Relaxed structures from a DFT study of cyclo[CCCCHCHCH] adsorbed on Al-terminated RuAl(100)

They can include metastable forms and reference structures, such as a clean host or a free molecule. Learned potentials proposed many of the starting structures, and made any amorphous part.

A slab (Al48C6H3Ru36), relaxed in rev-vdW-DF2 with the first 48 atoms held:
93
Lattice="10.7907 0 0 -4.1503 9.9606 0 0 0 27.5" pbc="T T F"
Al 0 0 6
Al 4.15 0.83 6
Al 8.3 1.66 6
Al 1.66 2.49 6
Al 5.81 3.32 6
Al -0.83 4.15 6
Al 3.32 4.98 6
Al 7.471 5.81 6
Al 0.83 6.64 6
Al 4.98 7.471 6
Al -1.66 8.3 6
Al 2.49 9.131 6
Ru 2.075 0.415 7.496
Ru 6.225 1.245 7.496
Ru -0.415 2.075 7.496
Ru 3.735 2.905 7.496
Ru 7.886 3.735 7.496
Ru 1.245 4.565 7.496
Ru 5.395 5.395 7.496
Ru -1.245 6.225 7.496
Ru 2.905 7.056 7.496
Ru 7.055 7.886 7.496
Ru 0.415 8.716 7.496
Ru 4.565 9.546 7.496
Al 0 0 8.993
Al 4.15 0.83 8.993
Al 8.3 1.66 8.993
Al 1.66 2.49 8.993
Al 5.81 3.32 8.993
Al -0.83 4.15 8.993
Al 3.32 4.98 8.993
Al 7.471 5.81 8.993
Al 0.83 6.64 8.993
Al 4.98 7.471 8.993
Al -1.66 8.3 8.993
Al 2.49 9.131 8.993
Ru 2.075 0.415 10.489
Ru 6.225 1.245 10.489
Ru -0.415 2.075 10.489
Ru 3.735 2.905 10.489
Ru 7.886 3.735 10.489
Ru 1.245 4.565 10.489
Ru 5.395 5.395 10.489
Ru -1.245 6.225 10.489
Ru 2.905 7.056 10.489
Ru 7.055 7.886 10.489
Ru 0.415 8.716 10.489
Ru 4.565 9.546 10.489
Al 0.003 0.007 11.972
Al 4.165 0.835 11.983
Al 8.286 1.656 11.983
Al 1.658 2.484 11.972
Al 5.816 3.292 12.001
Al -0.834 4.142 11.966
Al 3.318 4.979 11.96
Al 7.47 5.81 11.96
Al 0.831 6.641 11.96
Al 4.983 7.472 11.96
Al -1.655 8.308 11.966
Al 2.484 9.159 12.002
Ru 2.075 0.416 13.541
Ru -0.414 2.074 13.543
Ru 3.745 2.913 13.517
Ru 7.874 3.732 13.516
Ru 1.233 4.56 13.517
Ru 5.397 5.399 13.503
Ru -1.244 6.226 13.5
Ru 2.904 7.051 13.503
Ru 7.069 7.891 13.517
Ru 0.428 8.719 13.52
Ru 4.557 9.538 13.514
Ru 6.226 1.245 13.648
Al 4.145 0.831 14.819
Al 8.307 1.659 14.82
Al 1.685 2.501 14.792
Al -0.858 4.155 14.788
Al 3.316 4.987 14.77
Al 7.474 5.81 14.774
Al 0.828 6.641 14.775
Al 4.985 7.464 14.769
Al -1.633 8.296 14.788
Al 6.616 9.949 14.792
Al 5.781 3.46 14.977
Al 2.522 8.992 14.977
C 6.239 1.248 15.959
C 6.494 0.021 16.656
C 5.995 2.476 16.656
C 6.507 0.056 18.054
C 6.016 2.448 18.054
H 5.834 3.364 18.625
H 2.551 9.103 18.625
C 6.273 1.254 18.742
H 6.289 1.257 19.835

A slab (Al48C6H3Ru36), relaxed in rev-vdW-DF2 with the first 48 atoms held:
93
Lattice="10.7907 0 0 -4.1503 9.9606 0 0 0 27.5" pbc="T T F"
Al 0 0 6
Al 4.15 0.83 6
Al 8.3 1.66 6
Al 1.66 2.49 6
Al 5.81 3.32 6
Al -0.83 4.15 6
Al 3.32 4.98 6
Al 7.471 5.81 6
Al 0.83 6.64 6
Al 4.98 7.471 6
Al -1.66 8.3 6
Al 2.49 9.131 6
Ru 2.075 0.415 7.496
Ru 6.225 1.245 7.496
Ru -0.415 2.075 7.496
Ru 3.735 2.905 7.496
Ru 7.886 3.735 7.496
Ru 1.245 4.565 7.496
Ru 5.395 5.395 7.496
Ru -1.245 6.225 7.496
Ru 2.905 7.056 7.496
Ru 7.055 7.886 7.496
Ru 0.415 8.716 7.496
Ru 4.565 9.546 7.496
Al 0 0 8.993
Al 4.15 0.83 8.993
Al 8.3 1.66 8.993
Al 1.66 2.49 8.993
Al 5.81 3.32 8.993
Al -0.83 4.15 8.993
Al 3.32 4.98 8.993
Al 7.471 5.81 8.993
Al 0.83 6.64 8.993
Al 4.98 7.471 8.993
Al -1.66 8.3 8.993
Al 2.49 9.131 8.993
Ru 2.075 0.415 10.489
Ru 6.225 1.245 10.489
Ru -0.415 2.075 10.489
Ru 3.735 2.905 10.489
Ru 7.886 3.735 10.489
Ru 1.245 4.565 10.489
Ru 5.395 5.395 10.489
Ru -1.245 6.225 10.489
Ru 2.905 7.056 10.489
Ru 7.055 7.886 10.489
Ru 0.415 8.716 10.489
Ru 4.565 9.546 10.489
Al 4.172 0.838 11.949
Al 1.655 2.496 11.95
Al 0.818 6.638 11.947
Al 8.296 1.643 11.977
Al 5.819 3.313 11.958
Al -0.844 4.167 11.952
Al 3.321 4.98 11.951
Al 7.462 5.819 11.982
Al 4.995 7.485 11.993
Al -1.694 8.293 11.97
Al 2.51 9.138 11.953
Al 6.647 9.941 11.98
Ru 2.118 0.423 13.496
Ru 6.25 1.243 13.544
Ru -0.438 2.108 13.482
Ru 3.733 2.902 13.5
Ru 7.889 3.694 13.545
Ru 1.234 4.582 13.501
Ru 5.395 5.378 13.509
Ru -1.27 6.237 13.524
Ru 2.882 7.055 13.518
Ru 0.414 8.714 13.476
Ru 4.615 9.555 13.571
Ru 6.987 7.906 13.827
Al 2.463 9.129 14.746
Al 0.153 0.21 14.786
Al 4.182 0.838 14.773
Al 1.651 2.518 14.753
Al 5.793 3.311 14.786
Al -0.825 4.156 14.78
Al 3.304 4.952 14.771
Al 7.478 5.706 14.798
Al 0.806 6.642 14.777
Al -1.587 8.325 14.786
Al 4.825 7.305 14.857
Al 8.269 1.689 15.027
C 5.029 9.456 15.65
C 6.086 8.493 15.961
C 8.774 0.51 16.595
C 6.488 8.4 17.332
H 7.255 7.678 17.632
C 9.206 0.344 17.91
C 5.93 9.251 18.279
H 8.93 1.077 18.676
H 6.243 9.16 19.322
